Relaxed structures: Ac4CoCl5

Films of Ac4CoCl5 with (100) faces were cut to different thicknesses. Each has the bulk's composition, and bare surfaces. Indices refer to the conventional cell of the ordered crystal (Immm). The in-plane lattice was held at the bulk's, and all atoms relaxed.

Ac4CoCl5 (Immm), relaxed in r2SCAN:
{"group": "Immm", "cell": {"a": 4.105, "b": 8.652, "c": 17.606}, "sites": [["Ac", "4h", 0, 0.2802, 0.5], ["Ac", "4i", 0, 0, 0.1757], ["Cl", "2d", 0, 0.5, 0], ["Cl", "8l", 0, 0.2278, 0.3271], ["Co", "2a", 0, 0, 0]]}

Ac4CoCl5 (Immm), relaxed in PBEsol:
{"group": "Immm", "cell": {"a": 4.006, "b": 8.577, "c": 17.271}, "sites": [["Ac", "4h", 0, 0.2789, 0.5], ["Ac", "4i", 0, 0, 0.178], ["Cl", "2d", 0, 0.5, 0], ["Cl", "8l", 0, 0.226, 0.3271], ["Co", "2a", 0, 0, 0]]}

Ac4CoCl5 (Immm), relaxed in r2SCAN+rVV10:
{"group": "Immm", "cell": {"a": 4.046, "b": 8.607, "c": 17.455}, "sites": [["Ac", "4h", 0, 0.2793, 0.5], ["Ac", "4i", 0, 0, 0.1778], ["Cl", "2d", 0, 0.5, 0], ["Cl", "8l", 0, 0.2228, 0.3274], ["Co", "2a", 0, 0, 0]]}

The (100) surface of Ac4CoCl5 (Immm), 4.0 Å film, relaxed in r2SCAN:
20
Lattice="8.6505 0 0 0 17.6047 0 0 0 15.0116" pbc="T T F"
Ac 2.275 0 6.194
Ac 6.376 0 6.194
Cl 2.398 3.135 6.201
Cl 6.252 3.135 6.201
Cl 2.398 14.47 6.201
Cl 6.252 14.47 6.201
Cl 0 8.802 6.694
Co 0 0 7.19
Ac 4.325 5.907 7.23
Ac 4.325 11.697 7.23
Ac 0 2.895 7.782
Co 4.325 8.802 7.821
Ac 0 14.71 7.782
Cl 4.325 0 8.317
Cl 1.927 5.668 8.81
Cl 6.723 5.668 8.81
Ac 2.051 8.802 8.817
Ac 6.6 8.802 8.817
Cl 1.927 11.937 8.81
Cl 6.723 11.937 8.81

The (100) surface of Ac4CoCl5 (Immm), 4.0 Å film, relaxed in PBEsol:
20
Lattice="8.5761 0 0 0 17.2709 0 0 0 15.0116" pbc="T T F"
Ac 2.315 0 6.095
Ac 6.261 0 6.095
Cl 2.351 3.003 6.275
Cl 6.225 3.003 6.275
Cl 2.351 14.268 6.275
Cl 6.225 14.268 6.275
Cl 0 8.635 6.8
Ac 4.288 5.998 7.149
Ac 4.288 11.273 7.149
Co 0 0 7.171
Co 4.288 8.635 7.841
Ac 0 2.637 7.863
Ac 0 14.634 7.863
Cl 4.288 0 8.212
Cl 1.937 5.633 8.736
Cl 6.639 5.633 8.736
Cl 1.937 11.638 8.736
Cl 6.639 11.638 8.736
Ac 1.973 8.635 8.916
Ac 6.603 8.635 8.916

The (100) surface of Ac4CoCl5 (Immm), 4.0 Å film, relaxed in r2SCAN+rVV10:
20
Lattice="8.6063 0 0 0 17.4536 0 0 0 15.0116" pbc="T T F"
Ac 2.264 0 6.235
Ac 6.342 0 6.235
Cl 2.408 3.142 6.192
Cl 6.198 3.142 6.192
Cl 2.408 14.311 6.192
Cl 6.198 14.311 6.192
Cl 0 8.727 6.656
Co 0 0 7.235
Ac 4.303 5.776 7.24
Ac 4.303 11.677 7.24
Ac 0 2.951 7.771
Co 4.303 8.727 7.777
Ac 0 14.503 7.771
Cl 4.303 0 8.356
Cl 1.895 5.584 8.819
Cl 6.711 5.584 8.819
Ac 2.039 8.727 8.777
Ac 6.567 8.727 8.777
Cl 1.895 11.869 8.819
Cl 6.711 11.869 8.819

The (100) surface of Ac4CoCl5 (Immm), 6.0 Å film, relaxed in r2SCAN:
30
Lattice="8.6505 0 0 0 17.6047 0 0 0 17.0233" pbc="T T F"
Cl 0 8.802 6.08
Cl 2.03 2.924 6.31
Cl 6.621 2.924 6.31
Cl 2.03 14.681 6.31
Cl 6.621 14.681 6.31
Ac 4.325 6.508 6.367
Ac 4.325 11.097 6.367
Ac 1.981 0 6.548
Ac 6.67 0 6.548
Co 4.325 8.802 7.43
Co 0 0 8.512
Cl 4.325 0 8.512
Ac 0 3.054 8.512
Cl 2.216 5.735 8.512
Cl 6.434 5.735 8.512
Ac 1.759 8.802 8.512
Ac 6.891 8.802 8.512
Cl 2.216 11.87 8.512
Cl 6.434 11.87 8.512
Ac 0 14.55 8.512
Co 4.325 8.802 9.593
Ac 1.981 0 10.476
Ac 6.67 0 10.476
Cl 2.03 2.924 10.713
Cl 6.621 2.924 10.713
Ac 4.325 6.508 10.656
Ac 4.325 11.097 10.656
Cl 2.03 14.681 10.713
Cl 6.621 14.681 10.713
Cl 0 8.802 10.944

The (100) surface of Ac4CoCl5 (Immm), 6.0 Å film, relaxed in PBEsol:
30
Lattice="8.5761 0 0 0 17.2709 0 0 0 17.0233" pbc="T T F"
Cl 0 8.635 6.121
Cl 1.99 2.883 6.325
Cl 6.586 2.883 6.325
Cl 1.99 14.388 6.325
Cl 6.586 14.388 6.325
Ac 4.288 6.337 6.4
Ac 4.288 10.934 6.4
Ac 1.963 0 6.561
Ac 6.614 0 6.561
Co 4.288 8.635 7.422
Co 0 0 8.512
Cl 4.288 0 8.512
Ac 0 3.012 8.512
Cl 2.251 5.602 8.512
Cl 6.325 5.602 8.512
Ac 1.742 8.635 8.512
Ac 6.834 8.635 8.512
Cl 2.251 11.669 8.512
Cl 6.325 11.669 8.512
Ac 0 14.259 8.512
Co 4.288 8.635 9.602
Ac 1.963 0 10.462
Ac 6.614 0 10.462
Ac 4.288 6.337 10.623
Ac 4.288 10.934 10.623
Cl 1.99 2.883 10.698
Cl 6.586 2.883 10.698
Cl 1.99 14.388 10.698
Cl 6.586 14.388 10.698
Cl 0 8.635 10.902

The (100) surface of Ac4CoCl5 (Immm), 6.0 Å film, relaxed in r2SCAN+rVV10:
30
Lattice="8.6063 0 0 0 17.4536 0 0 0 17.0233" pbc="T T F"
Cl 0 8.727 6.082
Cl 2.052 2.924 6.334
Cl 6.554 2.924 6.334
Cl 2.052 14.53 6.334
Cl 6.554 14.53 6.334
Ac 4.303 6.423 6.373
Ac 4.303 11.03 6.373
Ac 1.976 0 6.547
Ac 6.631 0 6.547
Co 4.303 8.727 7.431
Co 0 0 8.512
Cl 4.303 0 8.512
Ac 0 3.052 8.512
Cl 2.191 5.678 8.512
Cl 6.415 5.678 8.512
Ac 1.748 8.727 8.512
Ac 6.858 8.727 8.512
Cl 2.191 11.776 8.512
Cl 6.415 11.776 8.512
Ac 0 14.402 8.512
Co 4.303 8.727 9.592
Ac 1.976 0 10.476
Ac 6.631 0 10.476
Cl 2.052 2.924 10.689
Cl 6.554 2.924 10.689
Ac 4.303 6.423 10.65
Ac 4.303 11.03 10.65
Cl 2.052 14.53 10.689
Cl 6.554 14.53 10.689
Cl 0 8.727 10.941

The (100) surface of Ac4CoCl5 (Immm), 8.0 Å film, relaxed in r2SCAN:
40
Lattice="8.6505 0 0 0 17.6047 0 0 0 19.0349" pbc="T T F"
Cl 2.347 3.116 6.178
Cl 6.303 3.116 6.178
Cl 2.347 14.489 6.178
Cl 6.303 14.489 6.178
Ac 2.125 0 6.311
Ac 6.526 0 6.311
Ac 4.325 5.665 6.701
Ac 4.325 11.94 6.701
Co 4.325 8.802 6.779
Cl 0 8.802 6.866
Co 0 0 7.943
Ac 0 2.957 8.086
Ac 0 14.647 8.086
Cl 4.325 0 8.34
Cl 2.08 5.731 8.536
Cl 6.571 5.731 8.536
Cl 2.08 11.874 8.536
Cl 6.571 11.874 8.536
Ac 2.457 8.802 8.56
Ac 6.194 8.802 8.56
Ac 1.869 0 10.475
Ac 6.782 0 10.475
Cl 2.246 3.071 10.499
Cl 6.405 3.071 10.499
Cl 2.246 14.534 10.499
Cl 6.405 14.534 10.499
Cl 0 8.802 10.695
Ac 4.325 5.845 10.949
Ac 4.325 11.76 10.949
Co 4.325 8.802 11.091
Cl 4.325 0 12.169
Co 0 0 12.256
Ac 0 3.138 12.334
Ac 0 14.467 12.334
Ac 2.201 8.802 12.724
Ac 6.45 8.802 12.724
Cl 1.978 5.686 12.856
Cl 6.672 5.686 12.856
Cl 1.978 11.918 12.856
Cl 6.672 11.918 12.856

The (100) surface of Ac4CoCl5 (Immm), 8.0 Å film, relaxed in PBEsol:
40
Lattice="8.5761 0 0 0 17.2709 0 0 0 19.0349" pbc="T T F"
Cl 2.362 3.03 6.328
Cl 6.215 3.03 6.328
Cl 2.362 14.241 6.328
Cl 6.215 14.241 6.328
Ac 2.094 0 6.392
Ac 6.482 0 6.392
Co 4.288 8.635 6.807
Ac 4.288 5.539 6.87
Cl 0 8.635 6.921
Ac 4.288 11.732 6.87
Co 0 0 8.026
Ac 0 2.987 8.176
Ac 0 14.284 8.176
Cl 4.288 0 8.37
Cl 1.935 5.635 8.544
Cl 6.641 5.635 8.544
Cl 1.935 11.635 8.544
Cl 6.641 11.635 8.544
Ac 2.414 8.635 8.596
Ac 6.162 8.635 8.596
Ac 1.874 0 10.438
Ac 6.702 0 10.438
Cl 2.353 3 10.491
Cl 6.223 3 10.491
Cl 2.353 14.271 10.491
Cl 6.223 14.271 10.491
Cl 0 8.635 10.665
Ac 4.288 5.649 10.859
Ac 4.288 11.622 10.859
Co 4.288 8.635 11.009
Cl 4.288 0 12.114
Co 0 0 12.228
Ac 0 3.097 12.165
Ac 0 14.174 12.165
Ac 2.194 8.635 12.643
Ac 6.382 8.635 12.643
Cl 1.927 5.605 12.707
Cl 6.65 5.605 12.707
Cl 1.927 11.666 12.707
Cl 6.65 11.666 12.707

The (100) surface of Ac4CoCl5 (Immm), 8.0 Å film, relaxed in r2SCAN+rVV10:
40
Lattice="8.6063 0 0 0 17.4536 0 0 0 19.0349" pbc="T T F"
Cl 2.368 3.09 6.244
Cl 6.238 3.09 6.244
Cl 2.368 14.363 6.244
Cl 6.238 14.363 6.244
Ac 2.113 0 6.34
Ac 6.493 0 6.34
Ac 4.303 5.575 6.799
Co 4.303 8.727 6.776
Ac 4.303 11.879 6.799
Cl 0 8.727 6.861
Co 0 0 7.971
Ac 0 2.983 8.126
Ac 0 14.471 8.126
Cl 4.303 0 8.367
Cl 1.974 5.694 8.555
Cl 6.633 5.694 8.555
Ac 2.431 8.727 8.569
Ac 6.176 8.727 8.569
Cl 1.974 11.759 8.555
Cl 6.633 11.759 8.555
Ac 1.872 0 10.466
Ac 6.734 0 10.466
Cl 2.33 3.033 10.48
Cl 6.277 3.033 10.48
Cl 2.33 14.421 10.48
Cl 6.277 14.421 10.48
Cl 0 8.727 10.668
Ac 4.303 5.744 10.909
Ac 4.303 11.71 10.909
Co 4.303 8.727 11.064
Cl 4.303 0 12.174
Ac 0 3.152 12.236
Ac 0 14.301 12.236
Co 0 0 12.259
Ac 2.19 8.727 12.695
Ac 6.416 8.727 12.695
Cl 1.935 5.636 12.791
Cl 6.671 5.636 12.791
Cl 1.935 11.817 12.791
Cl 6.671 11.817 12.791
